Relaxed structures: Zn2SnO4

In Zn2SnO4, every Sn atom was replaced by Si, Ge or Pb. Each began in the structure of Zn2SnO4, and the atoms and the lattice relaxed within its symmetry.

Zn2SnO4 (Cmmm), relaxed in r2SCAN-L (VASP):
{"group": "Cmmm", "cell": {"a": 5.713, "b": 8.966, "c": 3.245}, "sites": [["O", "4g", 0.2469, 0.5, 0], ["O", "4j", 0, 0.276, 0.5], ["Sn", "2c", 0, 0.5, 0.5], ["Zn", "4i", 0, 0.1635, 0]]}

Zn2SnO4 (Cmmm), relaxed in TPSS (VASP):
{"group": "Cmmm", "cell": {"a": 5.709, "b": 9.008, "c": 3.253}, "sites": [["O", "4g", 0.247, 0.5, 0], ["O", "4j", 0, 0.2765, 0.5], ["Sn", "2c", 0, 0.5, 0.5], ["Zn", "4i", 0, 0.1642, 0]]}

Zn2SnO4 (Cmmm), relaxed in CAM-B3LYP (VASP):
{"group": "Cmmm", "cell": {"a": 5.738, "b": 8.918, "c": 3.222}, "sites": [["O", "4g", 0.2449, 0.5, 0], ["O", "4j", 0, 0.2767, 0.5], ["Sn", "2c", 0, 0.5, 0.5], ["Zn", "4i", 0, 0.1623, 0]]}

Zn2SiO4 (Cmmm), unstable to distortion according to a learned potential, relaxed in r2SCAN-L (VASP):
{"group": "Cmmm", "cell": {"a": 5.303, "b": 8.785, "c": 2.918}, "sites": [["O", "4g", 0.2329, 0.5, 0], ["O", "4j", 0, 0.3072, 0.5], ["Si", "2c", 0, 0.5, 0.5], ["Zn", "4i", 0, 0.1667, 0]]}

Zn2SiO4 (Cmmm), unstable to distortion according to a learned potential, relaxed in TPSS (VASP):
{"group": "Cmmm", "cell": {"a": 5.275, "b": 8.861, "c": 2.917}, "sites": [["O", "4g", 0.2337, 0.5, 0], ["O", "4j", 0, 0.3079, 0.5], ["Si", "2c", 0, 0.5, 0.5], ["Zn", "4i", 0, 0.1672, 0]]}

Zn2SiO4 (Cmmm), unstable to distortion according to a learned potential, relaxed in CAM-B3LYP (VASP):
{"group": "Cmmm", "cell": {"a": 5.34, "b": 8.677, "c": 2.925}, "sites": [["O", "4g", 0.2315, 0.5, 0], ["O", "4j", 0, 0.3059, 0.5], ["Si", "2c", 0, 0.5, 0.5], ["Zn", "4i", 0, 0.1659, 0]]}

Zn2GeO4 (Cmmm), relaxed in r2SCAN-L (VASP):
{"group": "Cmmm", "cell": {"a": 5.458, "b": 8.845, "c": 3.062}, "sites": [["Ge", "2c", 0, 0.5, 0.5], ["O", "4g", 0.2401, 0.5, 0], ["O", "4j", 0, 0.2951, 0.5], ["Zn", "4i", 0, 0.1661, 0]]}

Zn2GeO4 (Cmmm), relaxed in TPSS (VASP):
{"group": "Cmmm", "cell": {"a": 5.459, "b": 8.921, "c": 3.076}, "sites": [["Ge", "2c", 0, 0.5, 0.5], ["O", "4g", 0.2407, 0.5, 0], ["O", "4j", 0, 0.294, 0.5], ["Zn", "4i", 0, 0.1663, 0]]}

Zn2PbO4 (Cmmm), relaxed in r2SCAN-L (VASP):
{"group": "Cmmm", "cell": {"a": 5.893, "b": 9.0, "c": 3.367}, "sites": [["O", "4g", 0.2435, 0, 0], ["O", "4j", 0, 0.2644, 0.5], ["Pb", "2c", 0, 0.5, 0.5], ["Zn", "4i", 0, 0.1619, 0]]}

Zn2PbO4 (Cmmm), relaxed in TPSS (VASP):
{"group": "Cmmm", "cell": {"a": 5.89, "b": 9.053, "c": 3.377}, "sites": [["O", "4g", 0.2443, 0, 0], ["O", "4j", 0, 0.2637, 0.5], ["Pb", "2c", 0, 0.5, 0.5], ["Zn", "4i", 0, 0.1623, 0]]}

Zn2PbO4 (Cmmm), held on the lattice of Zn2SnO4, relaxed in HSE06 (VASP):
{"group": "Cmmm", "cell": {"a": 5.726, "b": 8.942, "c": 3.226}, "sites": [["O", "4g", 0.2427, 0, 0], ["O", "4j", 0, 0.2705, 0.5], ["Pb", "2c", 0, 0.5, 0.5], ["Zn", "4i", 0, 0.1615, 0]]}

Zn2PbO4 (Cmmm), held on the lattice of Zn2SnO4, relaxed in PBEsol (Quantum ESPRESSO):
{"group": "Cmmm", "cell": {"a": 5.687, "b": 8.923, "c": 3.236}, "sites": [["O", "4g", 0.2398, 0, 0], ["O", "4j", 0, 0.2676, 0.5], ["Pb", "2c", 0, 0.5, 0.5], ["Zn", "4i", 0, 0.1626, 0]]}

Zn2PbO4 (Cmmm), held on the lattice of Zn2SnO4, relaxed in r2SCAN (VASP):
{"group": "Cmmm", "cell": {"a": 5.706, "b": 8.94, "c": 3.228}, "sites": [["O", "4g", 0.2397, 0, 0], ["O", "4j", 0, 0.2683, 0.5], ["Pb", "2c", 0, 0.5, 0.5], ["Zn", "4i", 0, 0.1618, 0]]}

Zn2PbO4 (Cmmm), held on the lattice of Zn2SnO4, relaxed in r2SCAN-L (VASP):
{"group": "Cmmm", "cell": {"a": 5.711, "b": 8.967, "c": 3.245}, "sites": [["O", "4g", 0.2396, 0, 0], ["O", "4j", 0, 0.2677, 0.5], ["Pb", "2c", 0, 0.5, 0.5], ["Zn", "4i", 0, 0.1625, 0]]}

Zn2PbO4 (Cmmm), held on the lattice of Zn2SnO4, relaxed in TPSS (VASP):
{"group": "Cmmm", "cell": {"a": 5.709, "b": 9.008, "c": 3.253}, "sites": [["O", "4g", 0.2395, 0, 0], ["O", "4j", 0, 0.2667, 0.5], ["Pb", "2c", 0, 0.5, 0.5], ["Zn", "4i", 0, 0.1627, 0]]}
